Relaxed surfaces of Na2Nb3O6 (P63/mcm)

Miller indices refer to the conventional cell with roughly a = 5.1 Å, c = 11.8 Å. A slab's termination, or an adsorbate's site, needn't be the most stable one. Unless it was free, the lattice is the bulk crystal's, which may come from another functional.

A (0001) slab (4 Na, 6 Nb and 12 O atoms), relaxed in r2SCAN:
22
Lattice="5.1126 0 0 -2.5563 4.4277 0 0 0 26.4546" pbc="T T F"
Na 2.556 1.476 7.641
O 3.394 0.022 9.075
O 0.878 1.478 9.075
O 3.397 2.928 9.075
Nb -0.803 1.467 10.316
Nb 1.687 2.998 10.316
Nb -0.884 4.39 10.316
O 3.376 0.016 11.563
O 0.882 1.496 11.563
O 3.411 2.916 11.563
Na 2.556 1.476 13.224
Na 0 2.952 13.231
O -0.854 1.512 14.892
O 1.674 2.932 14.892
O -0.82 4.412 14.892
Nb 3.44 0.038 16.139
Nb 0.869 1.429 16.139
Nb 3.36 2.96 16.139
O -0.84 1.5 17.379
O 1.678 2.95 17.379
O -0.837 4.406 17.379
Na 0 2.952 18.814

A (0001) slab (4 Na, 6 Nb and 12 O atoms), relaxed in r2SCAN with the first 8 atoms held:
22
Lattice="5.1126 0 0 -2.5563 4.4277 0 0 0 24.7917" pbc="T T F"
Na 2.556 1.476 11.564
Na 0 2.952 11.564
O 3.379 0 13.227
O 0.867 1.502 13.227
O -1.689 2.926 13.227
Nb 1.67 0 14.473
Nb -0.835 1.446 14.473
Nb 1.721 2.982 14.473
O 1.73 0 7.486
O -0.865 1.498 7.486
O 1.691 2.93 7.486
Nb 3.456 0 8.629
Nb 0.828 1.435 8.629
Nb -1.728 2.993 8.629
O 1.742 0 9.899
O -0.871 1.509 9.899
O 1.685 2.919 9.899
O 3.387 0 15.758
O 0.863 1.494 15.758
O -1.694 2.934 15.758
Na 2.556 1.476 17.236
Na 0 2.952 17.236
